Relaxed point defects in SrPd2Ag3 (P6/mmm)

Each is one defect in a periodic cell, named by the atoms that it adds and removes. Nearby atoms may have rearranged, and its site needn't be the most stable one. Unless it was free, the lattice is the bulk crystal's, which may come from another functional.

One Pd vacancy (Ag27Pd17Sr9), relaxed in r2SCAN:
53
Lattice="-8.3297 -4.8092 0 8.3297 -4.8092 0 0 0 13.6057" pbc="T T T"
Sr 0 -9.563 0
Sr -2.729 -4.837 0
Sr 2.729 -4.837 0
Pd -5.483 -3.247 0
Pd 5.483 -3.247 0
Pd 0 -3.125 0
Pd -2.777 -1.603 0
Pd 2.777 -1.603 0
Ag -1.379 -7.208 2.228
Ag 1.379 -7.208 2.228
Ag 0 -4.82 2.228
Ag -4.157 -7.201 2.271
Ag 4.157 -7.201 2.271
Ag -5.568 -4.809 2.271
Ag 5.568 -4.809 2.271
Ag -1.395 -2.417 2.271
Ag 1.395 -2.417 2.271
Pd -2.774 -8.014 4.531
Pd 2.774 -8.014 4.531
Pd 0 -6.412 4.506
Sr -2.776 -4.81 4.534
Sr 2.776 -4.81 4.534
Pd 0 -3.209 4.531
Pd -2.777 -1.603 4.537
Pd 2.777 -1.603 4.537
Sr 0 0.001 4.534
Ag -4.16 -7.21 6.803
Ag -1.383 -7.211 6.803
Ag 1.383 -7.211 6.803
Ag 4.16 -7.21 6.803
Ag -5.559 -4.807 6.803
Ag 0 -4.815 6.803
Ag 5.559 -4.807 6.803
Ag -1.389 -2.411 6.803
Ag 1.389 -2.411 6.803
Pd -2.774 -8.014 9.074
Pd 2.774 -8.014 9.074
Pd 0 -6.412 9.1
Sr -2.776 -4.81 9.072
Sr 2.776 -4.81 9.072
Pd 0 -3.209 9.074
Pd -2.777 -1.603 9.069
Pd 2.777 -1.603 9.069
Sr 0 0.001 9.072
Ag -4.157 -7.201 11.335
Ag 4.157 -7.201 11.335
Ag -5.568 -4.809 11.335
Ag 5.568 -4.809 11.335
Ag -1.395 -2.417 11.335
Ag 1.395 -2.417 11.335
Ag -1.379 -7.208 11.378
Ag 1.379 -7.208 11.378
Ag 0 -4.82 11.378
